Relaxed structures: Fm-3m Ag(100) on I4/mmm Ba4As2O(001)

13 cells of Ag(100) on 4 of Ba4As2O(001), with [05-1] along [010]; the film is strained by −1.3% and −1.3% in the plane and +1.8% along its normal. The learned potential PET-MAD placed the film on the substrate, for up to three pairs of terminations. DFT then relaxed up to 6 Å on each side of the interface, with the rest of the substrate held and the rest of the film rigid, and the same atoms of each slab alone.

The interface (Ag78As24Ba48O12), relaxed in r2SCAN+rVV10:
162
Lattice="10.2722 0 0 0 10.2722 0 0 0 50.4" pbc="T T F"
Ba 0.001 0.014 7.054
Ba 5.137 0.014 7.054
Ba 0.001 5.15 7.054
Ba 5.137 5.15 7.054
As 2.565 2.566 7.786
As 7.701 2.566 7.786
As 2.565 7.702 7.786
As 7.701 7.702 7.786
O 0.003 0.004 9.618
O 5.139 0.004 9.618
O 0.003 5.14 9.618
O 5.139 5.14 9.618
Ba 2.565 0.003 10.03
Ba 7.701 0.003 10.03
Ba 5.133 2.574 10.033
Ba 10.269 2.574 10.033
Ba 2.565 5.139 10.03
Ba 7.701 5.139 10.03
Ba 5.133 7.71 10.033
Ba 10.269 7.71 10.033
As 2.568 2.568 12.523
As 7.704 2.568 12.523
As 2.568 7.704 12.523
As 7.704 7.704 12.523
Ba 0 0 13.202
Ba 5.136 0 13.202
Ba 0 5.136 13.202
Ba 5.136 5.136 13.202
Ba 2.568 2.568 15.784
Ba 7.704 2.568 15.784
Ba 2.568 7.704 15.784
Ba 7.704 7.704 15.784
As 0 0 16.462
As 5.136 0 16.462
As 0 5.136 16.462
As 5.136 5.136 16.462
Ba 2.568 0 18.803
Ba 7.704 0 18.803
Ba 0 2.568 18.803
O 2.568 2.568 18.803
Ba 5.136 2.568 18.803
O 7.704 2.568 18.803
Ba 2.568 5.136 18.803
Ba 7.704 5.136 18.803
Ba 0 7.704 18.803
O 2.568 7.704 18.803
Ba 5.136 7.704 18.803
O 7.704 7.704 18.803
As 0 0 21.145
As 5.136 0 21.145
As 0 5.136 21.145
As 5.136 5.136 21.145
Ba 2.568 2.568 21.823
Ba 7.704 2.568 21.823
Ba 2.568 7.704 21.823
Ba 7.704 7.704 21.823
Ba 0 0 24.405
Ba 5.136 0 24.405
Ba 0 5.136 24.405
Ba 5.136 5.136 24.405
As 2.568 2.568 25.083
As 7.704 2.568 25.083
As 2.568 7.704 25.083
As 7.704 7.704 25.083
O 5.136 5.13 27.333
O 0 10.269 27.334
O 5.135 10.268 27.284
Ba 2.562 0.16 27.384
Ba 5.302 2.567 27.387
O 0.002 5.129 27.39
Ba 4.969 7.693 27.383
Ba 7.708 10.099 27.386
Ba 10.066 2.566 27.472
Ba 2.565 4.922 27.485
Ba 7.708 5.331 27.456
Ba 0.203 7.695 27.471
As 7.635 2.575 29.835
As 2.633 7.67 29.826
As 7.722 7.753 29.808
As 2.545 2.483 29.85
Ba 0 0.001 30.336
Ba 5.153 5.129 30.335
Ba 5.127 10.264 30.251
Ba 10.264 5.126 30.407
Ag 3.47 7.809 32.532
Ag 7.493 8.507 32.51
Ag 2.742 1.539 32.58
Ag 6.777 2.286 32.559
Ag 0.347 3.007 33.025
Ag 8.225 4.669 33.034
Ag 2.012 5.417 33.047
Ag 8.989 0.643 33.126
Ag 4.353 3.787 33.097
Ag 5.875 6.289 33.14
Ag 9.87 7.063 33.059
Ag 1.219 9.393 33.111
Ag 5.138 10.15 33.208
Ag 0.789 1.086 35.043
Ag 4.731 1.867 35.038
Ag 8.639 2.659 35.048
Ag 2.351 3.414 35.045
Ag 6.306 4.214 35.049
Ag 10.253 5.026 35.023
Ag 3.141 9.784 35.041
Ag 7.089 0.278 35.066
Ag 3.922 5.835 35.059
Ag 7.88 6.642 35.061
Ag 1.596 7.402 35.058
Ag 5.497 8.192 35.069
Ag 9.441 8.974 35.066
Ag 9.072 0.685 37.114
Ag 2.747 1.47 37.103
Ag 6.691 2.26 37.108
Ag 0.368 3.055 37.104
Ag 4.324 3.842 37.11
Ag 8.28 4.638 37.105
Ag 1.95 5.414 37.108
Ag 5.904 6.204 37.115
Ag 9.865 6.997 37.109
Ag 3.536 7.798 37.109
Ag 7.481 8.587 37.113
Ag 1.162 9.377 37.111
Ag 5.11 10.168 37.123
Ag 7.09 0.287 39.191
Ag 0.769 1.077 39.191
Ag 4.72 1.867 39.191
Ag 8.671 2.657 39.191
Ag 2.349 3.447 39.191
Ag 6.3 4.237 39.191
Ag 10.251 5.028 39.191
Ag 3.929 5.818 39.191
Ag 7.88 6.608 39.191
Ag 1.559 7.398 39.191
Ag 5.51 8.188 39.191
Ag 9.461 8.979 39.191
Ag 3.139 9.769 39.191
Ag 9.063 0.68 41.277
Ag 2.742 1.47 41.277
Ag 6.692 2.26 41.277
Ag 0.371 3.05 41.277
Ag 4.322 3.841 41.277
Ag 8.273 4.631 41.277
Ag 1.951 5.421 41.277
Ag 5.902 6.211 41.277
Ag 9.853 7.001 41.277
Ag 3.532 7.791 41.277
Ag 7.482 8.582 41.277
Ag 1.161 9.372 41.277
Ag 5.112 10.162 41.277
Ag 7.087 0.286 43.324
Ag 0.766 1.077 43.324
Ag 4.717 1.867 43.324
Ag 8.668 2.657 43.324
Ag 2.346 3.447 43.324
Ag 6.297 4.237 43.324
Ag 10.248 5.027 43.324
Ag 3.926 5.818 43.324
Ag 7.877 6.608 43.324
Ag 1.556 7.398 43.324
Ag 5.507 8.188 43.324
Ag 9.458 8.978 43.324
Ag 3.136 9.768 43.324

The strained slab of Fm-3m Ag(100) alone (Ag78), relaxed in r2SCAN+rVV10:
78
Lattice="10.2722 0 0 0 10.2722 0 0 0 24" pbc="T T F"
Ag 9.064 0.669 6.847
Ag 2.742 1.46 6.847
Ag 6.693 2.25 6.847
Ag 0.372 3.04 6.847
Ag 4.323 3.83 6.847
Ag 8.273 4.62 6.847
Ag 1.952 5.41 6.847
Ag 5.903 6.201 6.847
Ag 9.854 6.991 6.847
Ag 3.532 7.781 6.847
Ag 7.483 8.571 6.847
Ag 1.162 9.361 6.847
Ag 5.113 10.151 6.847
Ag 7.088 0.274 8.887
Ag 0.767 1.064 8.887
Ag 4.718 1.854 8.887
Ag 8.669 2.645 8.887
Ag 2.347 3.435 8.887
Ag 6.298 4.225 8.887
Ag 10.249 5.015 8.887
Ag 3.928 5.805 8.887
Ag 7.879 6.595 8.887
Ag 1.557 7.386 8.887
Ag 5.508 8.176 8.887
Ag 9.459 8.966 8.887
Ag 3.138 9.756 8.887
Ag 9.065 0.669 10.954
Ag 2.743 1.459 10.954
Ag 6.694 2.249 10.954
Ag 0.373 3.04 10.954
Ag 4.324 3.83 10.954
Ag 8.274 4.62 10.954
Ag 1.953 5.41 10.954
Ag 5.904 6.2 10.954
Ag 9.855 6.991 10.954
Ag 3.533 7.781 10.954
Ag 7.484 8.571 10.954
Ag 1.163 9.361 10.954
Ag 5.114 10.151 10.954
Ag 7.09 0.274 13.039
Ag 0.769 1.065 13.039
Ag 4.719 1.855 13.039
Ag 8.67 2.645 13.039
Ag 2.349 3.435 13.039
Ag 6.3 4.225 13.039
Ag 10.251 5.015 13.039
Ag 3.929 5.806 13.039
Ag 7.88 6.596 13.039
Ag 1.559 7.386 13.039
Ag 5.51 8.176 13.039
Ag 9.46 8.966 13.039
Ag 3.139 9.756 13.039
Ag 9.062 0.667 15.125
Ag 2.741 1.458 15.125
Ag 6.692 2.248 15.125
Ag 0.371 3.038 15.125
Ag 4.322 3.828 15.125
Ag 8.272 4.618 15.125
Ag 1.951 5.409 15.125
Ag 5.902 6.199 15.125
Ag 9.853 6.989 15.125
Ag 3.531 7.779 15.125
Ag 7.482 8.569 15.125
Ag 1.161 9.359 15.125
Ag 5.112 10.149 15.125
Ag 7.087 0.274 17.172
Ag 0.765 1.064 17.172
Ag 4.716 1.854 17.172
Ag 8.667 2.644 17.172
Ag 2.346 3.435 17.172
Ag 6.297 4.225 17.172
Ag 10.248 5.015 17.172
Ag 3.926 5.805 17.172
Ag 7.877 6.595 17.172
Ag 1.556 7.386 17.172
Ag 5.506 8.176 17.172
Ag 9.457 8.966 17.172
Ag 3.136 9.756 17.172
